Relaxed point defects in CdGeP2 (I-42d)

Each is one defect in a periodic cell, named by the atoms that it adds and removes. Nearby atoms may have rearranged, and its site needn't be the most stable one. Unless it was free, the lattice is the bulk crystal's, which may come from another functional.

One interstitial P atom (Cd12Ge12P25, charge -2, atomic moments summing to 0.5 μB), relaxed in r2SCAN:
49
Lattice="2.8807 -8.6422 -5.4123 2.8807 8.6422 -5.4123 8.6422 -2.8807 5.4123" pbc="T T T"
Cd 5.754 -0.095 -10.642
Cd 5.693 -2.625 -8.125
Ge 8.68 -0.025 -8.06
P 4.441 -4.577 -6.888
P 7.247 -1.225 -6.663
P 4.351 1.355 -6.701
Cd 3.09 -2.773 -5.712
Ge 5.786 -5.775 -5.411
Cd 8.772 -2.888 -5.366
Ge 5.776 0.065 -5.402
Ge 5.77 5.738 -5.367
Cd 2.911 2.884 -5.299
Cd 8.681 2.902 -5.343
P 6.994 -4.272 -4.069
P 4.496 -1.383 -4.074
P 6.94 1.561 -4.063
P 4.573 -7.236 -4.03
P 12.574 -4.228 -4.022
P 10.204 -1.26 -3.995
P 4.456 4.41 -3.971
Cd 2.915 -5.753 -2.733
Ge 5.718 -2.87 -2.717
Ge 11.525 -2.677 -2.711
Cd 2.913 0.107 -2.698
Ge 5.738 2.989 -2.657
Cd 8.561 -5.606 -2.562
Cd 8.435 0.152 -2.61
Cd 8.722 5.562 -2.532
P 10.608 1.455 -1.886
P 10.106 -3.977 -1.362
P 7.201 -7.384 -1.295
P 4.33 -4.14 -1.325
P 1.559 -1.569 -1.337
P 7.135 -1.648 -1.333
P 4.384 1.63 -1.291
P 10.113 -9.982 -1.242
P 7.237 3.961 -1.191
Ge 8.067 1.853 -0.426
Ge 8.682 -8.627 0.008
Ge 8.622 -2.843 0.004
P 10.233 2.463 -0.017
Cd 5.666 -0.127 0.171
P 10.206 -7.176 1.059
P 7.52 -4.352 1.368
P 9.831 -1.394 1.367
P 4.142 -1.594 1.527
P 7.125 1.355 1.653
Ge 9.069 -5.739 2.467
Ge 8.556 -0.032 2.775

One interstitial Cd atom (Cd13Ge12P24, charge +2), loosely relaxed in r2SCAN:
49
Lattice="2.8807 -8.6422 -5.4123 2.8807 8.6422 -5.4123 8.6422 -2.8807 5.4123" pbc="T T T"
Cd 5.759 -2.902 -8.14
Cd 5.748 2.898 -8.105
P 4.268 -4.466 -6.781
P 7.178 -1.248 -6.822
P 4.331 1.23 -6.779
Ge 5.619 -5.735 -5.426
Cd 2.878 -2.873 -5.362
Cd 8.64 -2.756 -5.432
Ge 5.765 -0.015 -5.449
Ge 11.526 -0.004 -5.386
Cd 2.901 2.842 -5.425
Cd 2.892 8.623 -5.393
Cd 8.645 -5.76 -5.203
P 4.54 -1.439 -4.065
P 7.028 1.412 -4.111
P 4.494 4.333 -4.107
P 4.474 -7.2 -4.048
P 6.918 -4.284 -4.049
P 12.794 -4.317 -4.05
P 10.285 -1.444 -4.045
Ge 5.76 2.869 -2.859
Cd 2.825 -0.1 -2.775
Ge 5.747 -8.631 -2.727
Ge 11.53 -2.888 -2.715
Cd 8.656 0.018 -2.731
Ge 5.739 -2.819 -2.639
Cd 8.639 -5.744 -2.403
P 7.257 -1.625 -1.364
P 10.144 1.59 -1.39
P 4.243 1.652 -1.431
P 7.278 4.098 -1.438
P 10.082 -9.903 -1.302
P 7.17 -7.44 -1.31
P 4.323 -4.122 -1.344
P 10.122 -4.081 -1.288
P 1.425 -1.638 -1.346
Cd 5.768 -5.742 0.004
Ge 2.872 -2.88 -0.026
Ge 8.641 -2.866 0.039
Cd 5.766 -0.113 -0.007
Ge 8.789 2.848 -0.029
P 4.096 -1.437 1.348
P 9.895 -7.197 1.357
P 7.386 -4.319 1.362
P 9.9 -1.422 1.372
P 7.487 1.409 1.358
Cd 5.812 -2.775 2.641
Ge 8.657 -5.761 2.69
Ge 8.651 -0.061 2.775

One interstitial Ge atom (Cd12Ge13P24, charge +4), loosely relaxed in r2SCAN:
49
Lattice="2.8807 -8.6422 -5.4123 2.8807 8.6422 -5.4123 8.6422 -2.8807 5.4123" pbc="T T T"
Cd 5.768 -2.909 -8.162
Cd 5.726 2.905 -8.11
P 7.152 -1.216 -6.864
P 4.236 -4.436 -6.81
P 4.323 1.237 -6.771
Ge 5.558 -5.731 -5.457
Cd 8.643 -2.617 -5.451
Ge 5.772 -0.001 -5.456
Ge 11.519 0.022 -5.372
Cd 2.89 2.83 -5.429
Cd 2.898 8.604 -5.387
Cd 2.882 -2.854 -5.333
Ge 8.639 -5.764 -5.206
P 6.993 -4.306 -4.215
P 4.455 -7.185 -4.055
P 4.608 -1.47 -4.054
P 7.053 1.412 -4.13
P 4.488 4.327 -4.128
P 12.786 -4.314 -4.035
P 10.294 -1.419 -4.028
Ge 5.767 2.864 -2.913
Ge 5.733 -8.608 -2.752
Cd 2.854 -0.125 -2.78
Ge 11.529 -2.877 -2.709
Cd 8.664 0.045 -2.728
Ge 5.789 -2.833 -2.606
Cd 8.663 -5.754 -2.384
P 4.35 -4.145 -1.365
P 7.318 -1.647 -1.371
P 10.157 1.595 -1.384
P 10.052 -9.911 -1.263
P 7.173 -7.44 -1.342
P 10.118 -4.076 -1.286
P 1.437 -1.637 -1.348
P 4.351 1.734 -1.319
P 7.168 4.01 -1.307
Ge 2.881 -2.902 -0.055
Cd 5.793 -5.74 -0.008
Cd 5.751 -0.268 -0.001
Ge 8.825 2.849 -0.024
Ge 8.642 -2.881 0.089
P 7.403 1.409 1.218
P 9.891 -7.176 1.361
P 7.354 -4.324 1.399
P 4.06 -1.479 1.376
P 9.885 -1.388 1.409
Ge 8.658 -5.751 2.697
Cd 5.791 -2.768 2.668
Ge 8.603 -0.076 2.823

One interstitial Ge atom (Cd12Ge13P24, charge +2), relaxed in r2SCAN:
49
Lattice="2.8807 -8.6422 -5.4123 2.8807 8.6422 -5.4123 8.6422 -2.8807 5.4123" pbc="T T T"
Cd 5.771 -0.019 -10.799
Cd 5.767 -2.927 -8.125
Cd 5.74 2.907 -8.1
P 4.286 -4.498 -6.771
P 7.17 -1.253 -6.816
P 4.328 1.232 -6.785
Ge 5.76 -0.009 -5.452
Ge 5.638 -5.75 -5.394
Cd 2.893 -2.889 -5.369
Cd 8.663 -2.736 -5.443
Ge 11.534 -0.011 -5.38
Ge 8.651 -5.746 -5.277
P 4.531 -1.428 -4.069
P 7.048 1.408 -4.128
P 4.487 4.325 -4.129
P 4.469 -7.202 -4.029
P 7.004 -4.334 -4.033
P 12.802 -4.327 -4.031
P 10.289 -1.439 -4.03
Ge 5.771 2.865 -2.893
Cd 2.832 -0.072 -2.776
Ge 5.745 -8.633 -2.715
Ge 11.53 -2.895 -2.711
Ge 5.737 -2.823 -2.683
Cd 8.649 0.012 -2.714
Cd 8.635 -5.754 -2.374
P 4.327 -4.109 -1.362
P 1.429 -1.626 -1.352
P 7.236 -1.631 -1.367
P 10.117 1.612 -1.378
P 4.286 1.673 -1.418
P 7.254 4.089 -1.432
P 10.086 -9.904 -1.308
P 7.164 -7.449 -1.29
P 10.124 -4.084 -1.279
Cd 5.764 -5.725 -0.011
Ge 2.874 -2.874 -0.034
Ge 8.648 -2.862 0.027
Cd 5.742 -0.127 -0.004
Cd 11.533 -0.031 -0.042
Ge 8.764 2.855 0.008
P 7.393 -4.318 1.348
P 9.89 -7.192 1.361
P 4.087 -1.447 1.367
P 9.906 -1.415 1.359
P 7.387 1.459 1.39
Cd 5.818 -2.793 2.638
Ge 8.65 -5.75 2.693
Ge 8.654 -0.063 2.751

One interstitial Ge atom (Cd12Ge13P24, charge +3, atomic moments summing to 0.6 μB), relaxed in r2SCAN:
49
Lattice="2.8807 -8.6422 -5.4123 2.8807 8.6422 -5.4123 8.6422 -2.8807 5.4123" pbc="T T T"
Cd 5.773 -0.027 -10.798
Cd 5.768 -2.916 -8.147
Cd 5.732 2.909 -8.107
P 4.261 -4.464 -6.792
P 7.163 -1.236 -6.84
P 4.327 1.236 -6.78
Ge 5.766 -0.006 -5.456
Ge 5.596 -5.735 -5.423
Cd 2.887 -2.871 -5.351
Cd 8.647 -2.682 -5.441
Ge 11.527 0.007 -5.382
Ge 8.643 -5.755 -5.247
P 6.994 -4.322 -4.114
P 4.567 -1.446 -4.061
P 7.053 1.408 -4.132
P 4.488 4.326 -4.13
P 4.462 -7.192 -4.043
P 12.791 -4.32 -4.034
P 10.293 -1.428 -4.034
Ge 5.769 2.863 -2.908
Cd 2.847 -0.097 -2.77
Ge 5.739 -8.62 -2.734
Ge 11.528 -2.885 -2.709
Cd 8.656 0.024 -2.721
Ge 5.762 -2.827 -2.645
Cd 8.661 -5.762 -2.39
P 4.337 -4.126 -1.364
P 7.273 -1.635 -1.366
P 10.137 1.599 -1.382
P 4.317 1.706 -1.371
P 7.212 4.046 -1.373
P 10.07 -9.909 -1.288
P 7.169 -7.439 -1.319
P 10.119 -4.082 -1.285
P 1.433 -1.629 -1.347
Cd 5.78 -5.729 -0.01
Ge 2.878 -2.886 -0.044
Cd 5.752 -0.19 0.007
Cd 11.532 -0.044 -0.028
Ge 8.795 2.846 -0.006
Ge 8.643 -2.872 0.056
P 7.4 1.434 1.316
P 9.887 -7.182 1.36
P 7.374 -4.32 1.378
P 4.074 -1.462 1.371
P 9.899 -1.409 1.385
Ge 8.655 -5.751 2.699
Cd 5.798 -2.784 2.661
Ge 8.633 -0.072 2.785

One interstitial Ge atom (Cd12Ge13P24, charge +1, atomic moments summing to 0.5 μB), loosely relaxed in r2SCAN:
49
Lattice="2.8807 -8.6422 -5.4123 2.8807 8.6422 -5.4123 8.6422 -2.8807 5.4123" pbc="T T T"
Cd 5.77 0.003 -10.811
Cd 5.775 -2.943 -8.109
Ge 8.615 -0.001 -8.116
P 7.174 -1.267 -6.792
P 4.333 1.248 -6.796
P 4.31 -4.519 -6.747
Ge 5.753 -0.003 -5.452
Ge 5.687 -5.76 -5.371
Cd 2.918 -2.876 -5.386
Cd 8.651 -2.781 -5.409
Ge 11.531 -0.016 -5.388
Ge 8.641 -5.822 -5.283
P 7.063 1.413 -4.151
P 4.502 -1.382 -4.061
P 4.479 4.31 -4.12
P 4.472 -7.2 -4.02
P 7.035 -4.363 -3.988
P 12.833 -4.319 -4.023
P 10.293 -1.444 -4.03
Ge 5.769 2.843 -2.89
Cd 2.803 -0.039 -2.778
Cd 2.871 -5.71 -2.685
Ge 11.542 -2.897 -2.712
Ge 5.731 -2.804 -2.706
Cd 8.642 0.011 -2.709
Cd 8.663 -5.779 -2.396
P 4.307 -4.063 -1.36
P 1.42 -1.614 -1.362
P 7.232 -1.615 -1.353
P 4.288 1.634 -1.421
P 10.123 1.624 -1.397
P 7.241 4.066 -1.413
P 10.075 -9.904 -1.331
P 7.163 -7.444 -1.291
P 10.126 -4.083 -1.285
Cd 11.523 -0.022 -0.052
Cd 5.759 -5.695 -0.04
Ge 2.845 -2.873 -0.026
Ge 8.645 -2.849 0.018
Cd 5.736 -0.15 0.018
Ge 8.776 2.869 0.008
P 9.9 -7.185 1.337
P 7.394 -4.304 1.342
P 9.891 -1.399 1.346
P 4.067 -1.461 1.378
P 7.4 1.464 1.374
Ge 8.656 -5.747 2.674
Cd 5.786 -2.825 2.661
Ge 8.653 -0.037 2.745

P in place of one Cd atom (Cd11Ge12P25, charge +3), relaxed in r2SCAN:
48
Lattice="2.8807 -8.6422 -5.4123 2.8807 8.6422 -5.4123 8.6422 -2.8807 5.4123" pbc="T T T"
Cd 5.812 -2.864 -8.108
Ge 8.587 -0.11 -8.085
Cd 5.695 2.901 -8.112
P 4.302 -4.494 -6.811
P 7.181 -1.3 -6.67
P 4.35 1.261 -6.735
Ge 5.71 -5.777 -5.513
Ge 5.734 -0.012 -5.372
Cd 2.916 2.912 -5.426
Cd 8.614 2.875 -5.441
Cd 8.589 -3.001 -5.343
Ge 11.481 -0.029 -5.316
Ge 5.757 5.806 -5.319
P 4.315 -7.34 -4.165
P 12.961 -4.184 -4.17
P 7.007 1.443 -4.069
P 6.884 -4.438 -4
P 4.459 -1.456 -4.046
P 10.226 -1.481 -4.043
P 4.509 4.332 -4.04
Cd 8.639 -5.774 -2.71
Ge 5.716 -2.877 -2.706
Ge 11.579 -2.799 -2.717
Cd 8.604 -0.001 -2.718
Cd 2.897 0.057 -2.72
Ge 5.773 2.876 -2.717
Cd 8.657 5.7 -2.705
P 7.22 -7.453 -1.387
P 4.229 -4.07 -1.362
P 10.134 -4.141 -1.438
P 7.19 -1.641 -1.371
P 10.107 1.613 -1.4
P 1.309 -1.442 -1.252
P 4.341 1.627 -1.344
P 7.202 4.117 -1.334
P 10.222 -10.05 -1.24
Ge 8.686 -2.872 -0.088
Ge 8.707 2.869 -0.083
Cd 11.511 -5.753 -0.026
Cd 5.831 0.045 0.013
P 7.385 -4.286 1.257
P 9.941 -1.454 1.28
P 9.884 -7.152 1.362
P 4.182 -1.406 1.392
P 7.475 1.484 1.397
Ge 8.553 -5.701 2.669
Ge 8.74 -0.054 2.66
P 8.642 -2.875 5.406

P in place of one Cd atom (Cd11Ge12P25, charge +1), loosely relaxed in r2SCAN:
48
Lattice="2.8807 -8.6422 -5.4123 2.8807 8.6422 -5.4123 8.6422 -2.8807 5.4123" pbc="T T T"
Cd 5.829 -2.854 -8.177
Ge 8.547 -0.088 -8.18
Cd 5.664 2.849 -8.223
P 4.313 -4.479 -6.848
P 7.179 -1.276 -6.716
P 4.324 1.279 -6.73
Ge 5.675 -5.805 -5.527
Cd 8.635 -2.946 -5.397
Ge 5.736 -0.004 -5.383
Cd 8.636 2.9 -5.352
Ge 5.886 5.641 -5.368
Cd 2.871 2.872 -5.337
P 4.269 -7.408 -4.264
P 12.99 -4.144 -4.205
P 6.91 -4.4 -4.102
P 10.227 -1.401 -4.085
P 4.471 -1.454 -4.034
P 7.015 1.418 -4.03
P 4.566 4.277 -4.029
Cd 8.627 -5.732 -2.75
Ge 11.585 -2.767 -2.779
Ge 5.747 -2.916 -2.724
Cd 8.618 -0.022 -2.662
Ge 5.781 2.841 -2.672
Cd 2.839 -0.041 -2.642
P 7.064 -7.315 -1.462
P 10.134 -4.108 -1.452
P 4.328 -4.231 -1.417
P 10.12 1.612 -1.352
P 7.239 4.12 -1.351
P 7.185 -1.677 -1.339
P 4.321 1.593 -1.335
P 10.073 -9.79 -1.108
P 1.485 -1.665 -1.115
Ge 8.486 -8.492 -0.027
Cd 11.521 -5.746 -0.04
Ge 8.679 -2.894 -0.021
Cd 5.8 0.008 0.038
Ge 8.731 2.908 -0.047
P 9.836 -7.115 1.333
P 7.409 -4.283 1.39
P 4.192 -1.477 1.405
P 9.878 -1.463 1.399
P 7.453 1.503 1.368
Ge 8.603 -0.017 2.735
Ge 8.656 -5.706 2.766
Cd 5.865 -2.807 2.835
P 8.684 -2.95 5.171

P in place of one Cd atom (Cd11Ge12P25, charge +2, atomic moments summing to 0.5 μB), loosely relaxed in r2SCAN:
48
Lattice="2.8807 -8.6422 -5.4123 2.8807 8.6422 -5.4123 8.6422 -2.8807 5.4123" pbc="T T T"
Cd 5.68 2.876 -8.162
Cd 5.825 -2.866 -8.129
Ge 8.568 -0.098 -8.127
P 4.306 -4.489 -6.823
P 7.182 -1.286 -6.688
P 4.337 1.27 -6.728
Ge 5.691 -5.796 -5.516
Cd 8.617 -2.972 -5.365
Ge 5.738 -0.005 -5.373
Ge 11.43 0.067 -5.383
Cd 2.888 2.886 -5.373
Cd 8.619 2.886 -5.407
Ge 5.82 5.719 -5.343
P 4.292 -7.379 -4.205
P 12.986 -4.17 -4.179
P 6.897 -4.417 -4.053
P 10.238 -1.439 -4.066
P 4.466 -1.451 -4.039
P 7.014 1.431 -4.046
P 4.535 4.302 -4.033
Cd 8.634 -5.748 -2.734
Ge 5.732 -2.894 -2.715
Ge 11.586 -2.785 -2.745
Cd 2.866 0.008 -2.679
Cd 8.614 -0.016 -2.69
Ge 5.777 2.858 -2.695
Cd 8.689 5.761 -2.657
P 7.141 -7.377 -1.426
P 4.281 -4.151 -1.39
P 10.133 -4.122 -1.444
P 7.188 -1.66 -1.352
P 10.117 1.609 -1.376
P 4.329 1.61 -1.34
P 7.22 4.119 -1.343
P 10.106 -9.892 -1.215
P 1.412 -1.574 -1.19
Ge 8.725 2.893 -0.068
Cd 11.519 -5.743 -0.034
Ge 8.679 -2.886 -0.049
Cd 5.815 0.027 0.022
P 9.867 -7.135 1.345
P 7.393 -4.293 1.324
P 9.901 -1.459 1.348
P 4.18 -1.438 1.391
P 7.464 1.501 1.374
Ge 8.606 -5.708 2.715
Ge 8.665 -0.024 2.695
P 8.672 -2.916 5.301

Cd in place of one P atom (Cd13Ge12P23, charge +1), relaxed in r2SCAN:
48
Lattice="2.8807 -8.6422 -5.4123 2.8807 8.6422 -5.4123 8.6422 -2.8807 5.4123" pbc="T T T"
Cd 5.872 -2.771 -8.234
Ge 8.577 -0.197 -7.874
Cd 5.509 3.044 -7.862
P 4.291 -4.304 -6.984
P 4.365 1.134 -6.74
P 7.219 -1.458 -6.538
Ge 5.651 -5.56 -5.644
Ge 11.543 -0.002 -5.357
Cd 2.917 2.853 -5.417
Cd 8.747 -3.037 -5.258
Ge 5.798 -0.072 -5.336
Cd 4.596 -7.23 -4.074
P 6.94 -4.386 -4.061
P 12.752 -4.32 -4.08
P 7.043 1.43 -4.054
P 4.543 4.315 -4.095
P 4.47 -1.44 -4.018
P 10.297 -1.438 -4.013
Cd 8.59 -5.821 -2.721
Ge 5.768 -2.884 -2.736
Ge 11.511 -2.907 -2.707
Cd 8.641 -0.005 -2.675
Cd 2.898 0.076 -2.707
Ge 5.799 2.896 -2.733
P 10.112 -9.789 -1.381
P 10.021 -4.128 -1.393
P 10.139 1.628 -1.368
P 4.296 1.745 -1.387
P 7.26 4.132 -1.378
P 7.214 -7.484 -1.322
P 4.373 -4.138 -1.336
P 1.514 -1.613 -1.348
P 7.153 -1.614 -1.339
Cd 11.277 5.614 -0.269
Cd 11.533 -5.7 -0.057
Cd 5.818 -5.807 0.009
Ge 2.928 -2.879 0.032
Ge 8.627 -2.852 -0.022
Cd 5.668 0.044 -0.027
Ge 8.663 2.852 -0.037
P 9.932 -7.153 1.322
P 7.407 -4.304 1.344
P 9.889 -1.421 1.333
P 7.354 1.453 1.28
P 4.119 -1.414 1.41
Ge 8.648 0.077 2.621
Ge 8.673 -5.723 2.701
Cd 5.802 -2.853 2.693

Cd in place of one P atom (Cd13Ge12P23, charge -1), relaxed in r2SCAN:
48
Lattice="2.8807 -8.6422 -5.4123 2.8807 8.6422 -5.4123 8.6422 -2.8807 5.4123" pbc="T T T"
Cd 5.854 -2.783 -8.219
Cd 5.489 2.856 -7.984
Ge 8.626 -0.023 -7.948
P 4.356 -4.375 -6.921
P 7.256 -1.376 -6.637
P 4.274 1.127 -6.639
Ge 5.768 -5.655 -5.556
Cd 14.181 -2.861 -5.463
Cd 2.934 -2.872 -5.436
Ge 5.81 -0.079 -5.364
Cd 2.866 2.891 -5.382
Cd 8.761 -2.917 -5.304
Cd 4.432 -7.192 -4.088
P 7.054 -4.319 -4.081
P 12.721 -4.345 -4.088
P 7.078 1.424 -4.101
P 4.549 4.316 -4.11
P 4.509 -1.448 -4.005
P 10.356 -1.427 -4
Ge 5.825 2.879 -2.779
Cd 8.583 -5.825 -2.698
Ge 5.79 -2.928 -2.741
Ge 11.516 -2.94 -2.678
Cd 2.887 0.044 -2.67
Cd 8.656 -0.015 -2.693
P 10.049 -9.84 -1.45
P 4.33 -4.203 -1.419
P 10.041 -4.162 -1.351
P 4.363 1.731 -1.426
P 10.095 1.651 -1.358
P 7.233 4.144 -1.393
P 7.28 -7.494 -1.262
P 1.42 -1.577 -1.301
P 7.175 -1.641 -1.348
Cd 5.832 -5.787 -0.041
Ge 2.902 -2.893 -0.037
Ge 8.637 -2.865 -0.008
Cd 5.686 0.013 -0.038
Ge 8.61 2.865 -0.022
Ge 8.744 -8.635 0.066
P 7.377 -4.287 1.339
P 4.059 -1.406 1.321
P 7.342 1.426 1.302
P 9.93 -7.117 1.401
P 9.88 -1.425 1.358
Cd 5.715 -2.832 2.622
Ge 8.639 -5.699 2.712
Ge 8.644 0.061 2.669

Cd in place of one P atom (Cd13Ge12P23, charge -3), loosely relaxed in r2SCAN:
48
Lattice="2.8807 -8.6422 -5.4123 2.8807 8.6422 -5.4123 8.6422 -2.8807 5.4123" pbc="T T T"
Cd 5.868 -2.829 -8.2
Ge 8.733 -0.188 -8.066
P 4.363 -4.399 -6.865
P 4.349 1.202 -6.747
P 7.259 -1.378 -6.65
Ge 5.762 -5.717 -5.506
Cd 13.768 -2.663 -5.456
Cd 2.905 2.905 -5.456
Ge 5.789 -0.051 -5.406
Cd 8.702 -2.961 -5.295
Cd 4.585 -7.661 -4.432
P 7.102 1.422 -4.127
P 4.584 4.344 -4.133
P 7.014 -4.352 -4.031
P 12.707 -4.386 -4.043
P 10.326 -1.469 -4.049
P 4.495 -1.448 -4.032
Cd 2.89 -6.034 -3.052
Ge 5.866 2.889 -2.801
Cd 8.819 5.434 -2.821
Cd 8.623 -5.833 -2.678
Ge 5.752 -2.918 -2.711
Ge 11.516 -2.93 -2.66
Cd 8.705 0.014 -2.701
Cd 2.942 0.064 -2.624
P 9.884 -9.778 -1.685
P 4.153 -4.123 -1.503
P 7.189 -1.631 -1.36
P 10.15 1.697 -1.396
P 4.438 1.762 -1.415
P 7.251 4.111 -1.35
P 7.159 -7.46 -1.34
P 10.061 -4.153 -1.321
P 1.521 -1.022 -0.816
Cd 5.691 -5.704 -0.181
Ge 8.66 -8.631 -0.048
Ge 8.621 -2.881 0.005
Ge 2.914 -2.714 0.024
Cd 5.676 -0.026 0.014
Ge 8.64 2.803 -0.022
Cd 11.491 -5.846 0.056
P 7.529 -4.509 1.222
P 9.928 -1.441 1.338
P 7.377 1.401 1.319
P 9.848 -7.289 1.368
P 4.322 -1.632 1.491
Ge 8.697 0.038 2.668
Ge 8.957 -5.636 2.821

Cd in place of one P atom (Cd13Ge12P23, charge -2, atomic moments summing to 0.4 μB), relaxed in r2SCAN:
48
Lattice="2.8807 -8.6422 -5.4123 2.8807 8.6422 -5.4123 8.6422 -2.8807 5.4123" pbc="T T T"
Cd 5.851 -2.782 -8.222
Ge 8.615 -0.029 -8.018
Cd 5.542 2.876 -8.02
P 4.351 -4.372 -6.921
P 7.257 -1.364 -6.656
P 4.279 1.152 -6.651
Ge 5.739 -5.658 -5.53
Cd 2.92 -2.889 -5.415
Cd 14.247 -2.879 -5.44
Ge 5.802 -0.073 -5.381
Cd 2.881 2.903 -5.381
Cd 8.755 -2.903 -5.313
Cd 4.399 -7.157 -4.062
P 7.055 -4.306 -4.088
P 12.718 -4.339 -4.097
P 7.08 1.421 -4.107
P 4.564 4.332 -4.111
P 4.506 -1.441 -4.006
P 10.359 -1.428 -4.008
Ge 5.83 2.879 -2.778
Cd 8.567 -5.825 -2.693
Ge 5.78 -2.932 -2.734
Ge 11.522 -2.935 -2.675
Cd 8.663 -0.013 -2.695
Cd 2.885 0.056 -2.657
P 10.075 -9.874 -1.438
P 4.307 -4.181 -1.401
P 10.041 -4.165 -1.351
P 7.172 -1.634 -1.35
P 4.357 1.748 -1.416
P 7.236 4.138 -1.383
P 7.257 -7.511 -1.287
P 1.416 -1.569 -1.31
P 10.089 1.654 -1.346
Cd 5.821 -5.793 -0.079
Ge 8.746 -8.639 0.038
Ge 8.631 -2.867 -0.01
Ge 2.922 -2.849 -0.025
Cd 5.657 0.003 -0.028
Ge 8.597 2.853 0
P 7.377 -4.307 1.317
P 7.326 1.409 1.315
P 9.905 -7.132 1.403
P 4.108 -1.445 1.381
P 9.876 -1.42 1.352
Cd 5.758 -2.87 2.646
Ge 8.643 -5.707 2.705
Ge 8.635 0.049 2.679

Cd in place of one P atom (Cd13Ge12P23, charge -4, atomic moments summing to 0.5 μB), relaxed in r2SCAN:
48
Lattice="2.8807 -8.6422 -5.4123 2.8807 8.6422 -5.4123 8.6422 -2.8807 5.4123" pbc="T T T"
Cd 5.9 -2.808 -8.263
Ge 8.726 -0.188 -8.07
P 4.375 -4.373 -6.906
P 4.335 1.179 -6.723
P 7.246 -1.373 -6.648
Ge 5.786 -5.686 -5.551
Ge 5.761 -0.077 -5.374
Cd 2.915 2.912 -5.441
Cd 2.852 -2.984 -5.345
Cd 8.751 -2.931 -5.337
Cd 13.754 -2.499 -5.331
Cd 4.618 -7.571 -4.404
P 4.615 4.347 -4.174
P 12.704 -4.353 -4.059
P 7.076 -4.342 -4.102
P 7.089 1.406 -4.122
P 4.474 -1.478 -3.98
P 10.337 -1.453 -4.034
Cd 2.862 -6.025 -3.034
Ge 5.853 2.896 -2.815
Cd 8.608 -5.844 -2.695
Ge 5.763 -3.016 -2.725
Cd 8.676 -0.007 -2.679
Ge 11.5 -2.946 -2.646
Cd 2.875 0.041 -2.599
P 9.875 -9.771 -1.693
P 4.288 -4.328 -1.526
P 7.166 -1.68 -1.361
P 4.432 1.744 -1.439
P 10.148 1.691 -1.396
P 7.262 4.104 -1.369
P 7.194 -7.496 -1.339
P 10.046 -4.177 -1.314
P 1.435 -0.906 -0.738
Ge 2.883 -2.72 -0.154
Cd 5.804 -5.768 -0.129
Ge 8.7 -8.623 -0.034
Ge 8.607 -2.898 0.018
Cd 5.656 -0.047 0.016
Ge 8.648 2.807 -0.028
P 7.539 -4.491 1.298
P 9.92 -1.438 1.322
P 7.377 1.399 1.304
P 9.831 -7.251 1.416
P 4.238 -1.646 1.422
Cd 5.881 -3.151 2.547
Ge 8.693 0.034 2.661
Ge 8.987 -5.581 2.917

Cd in place of one Ge atom (Cd13Ge11P24, charge -2), relaxed in r2SCAN:
48
Lattice="2.8807 -8.6422 -5.4123 2.8807 8.6422 -5.4123 8.6422 -2.8807 5.4123" pbc="T T T"
Cd 5.745 -0.003 -10.778
Cd 5.79 -2.89 -8.182
Cd 5.719 2.87 -8.157
P 7.274 -1.3 -6.93
P 4.205 1.32 -6.876
P 4.33 -4.506 -6.78
Cd 8.567 -2.846 -5.458
Ge 5.77 -5.764 -5.425
Cd 2.893 -2.882 -5.39
Cd 5.755 -0.003 -5.425
Ge 11.477 0.009 -5.422
Cd 2.885 2.855 -5.42
Ge 5.782 5.718 -5.415
Cd 8.661 2.832 -5.324
P 4.539 -7.211 -4.07
P 6.997 -4.318 -4.06
P 10.174 -1.412 -4.11
P 4.544 4.278 -4.073
P 12.728 -4.287 -4.021
P 4.443 -1.549 -3.947
P 7.083 1.494 -3.922
Ge 5.81 -8.717 -2.779
Cd 8.636 -5.748 -2.706
Ge 5.692 -2.949 -2.674
Ge 11.449 -2.794 -2.742
Cd 2.893 -0.038 -2.665
Ge 5.845 2.917 -2.682
Ge 11.526 2.875 -2.687
Cd 8.662 0.038 -2.636
P 7.19 -7.403 -1.391
P 10.091 -4.124 -1.358
P 7.216 -1.693 -1.373
P 4.341 1.668 -1.373
P 10.077 -9.877 -1.337
P 4.319 -4.233 -1.306
P 1.43 -1.652 -1.302
P 10.104 1.664 -1.284
P 7.207 4.185 -1.287
Cd 5.816 0.013 -0.082
Ge 8.653 -2.895 0.005
Ge 8.645 2.92 0.014
P 9.855 -7.183 1.319
P 4.215 -1.452 1.262
P 7.395 1.447 1.345
P 7.41 -4.318 1.375
P 9.897 -1.452 1.379
Cd 5.763 -2.878 2.712
Ge 8.644 0 2.704

Cd in place of one Ge atom (Cd13Ge11P24, charge -1, atomic moments summing to 0.6 μB), relaxed in r2SCAN:
48
Lattice="2.8807 -8.6422 -5.4123 2.8807 8.6422 -5.4123 8.6422 -2.8807 5.4123" pbc="T T T"
Cd 5.748 0.002 -10.789
Cd 5.761 -2.918 -8.199
P 7.244 -1.293 -6.97
P 4.232 1.321 -6.914
P 4.325 -4.508 -6.776
Cd 8.548 -2.826 -5.452
Ge 5.776 -5.758 -5.429
Cd 2.886 -2.892 -5.385
Cd 5.771 -0.003 -5.382
Ge 11.484 0.003 -5.423
Cd 2.892 2.84 -5.404
Ge 5.783 5.722 -5.408
Cd 8.676 2.846 -5.336
P 4.545 -7.209 -4.087
P 6.999 -4.308 -4.062
P 10.177 -1.406 -4.103
P 4.552 4.266 -4.073
P 12.737 -4.293 -4.037
P 4.429 -1.545 -3.952
P 7.086 1.529 -3.931
Ge 5.815 -8.701 -2.79
Cd 2.875 -5.758 -2.77
Cd 8.63 -5.748 -2.708
Ge 5.696 -2.941 -2.673
Ge 11.447 -2.827 -2.745
Cd 2.886 -0.041 -2.653
Ge 11.526 2.873 -2.679
Cd 8.652 0.029 -2.639
Ge 5.835 2.921 -2.65
P 7.188 -7.402 -1.386
P 10.087 -4.13 -1.353
P 7.214 -1.689 -1.373
P 4.34 1.659 -1.365
P 10.08 -9.88 -1.34
P 4.321 -4.223 -1.309
P 1.428 -1.658 -1.295
P 10.091 1.652 -1.293
P 7.209 4.2 -1.28
Cd 5.814 0.008 -0.071
Ge 8.657 -2.891 0.011
Ge 8.633 2.913 0.025
P 9.852 -7.189 1.328
P 4.216 -1.457 1.271
P 7.414 -4.318 1.374
P 9.903 -1.455 1.385
P 7.388 1.444 1.352
Cd 5.771 -2.878 2.71
Ge 8.642 0.001 2.706
